Relaxed crystal structures

Ca2FeMoO6 (P21/c), relaxed in r2SCAN+U:
{"group": "P2_1/c", "cell": {"a": 5.401, "b": 5.52, "c": 9.386, "beta": 124.59}, "sites": [["Ca", "4e", 0.2364, 0.0505, 0.7465], ["Fe", "2a", 0, 0, 0], ["Mo", "2d", 0.5, 0, 0.5], ["O", "4e", 0.1561, 0.2043, 0.4532], ["O", "4e", 0.2649, 0.7154, 0.4553], ["O", "4e", 0.3375, 0.0261, 0.25]]}
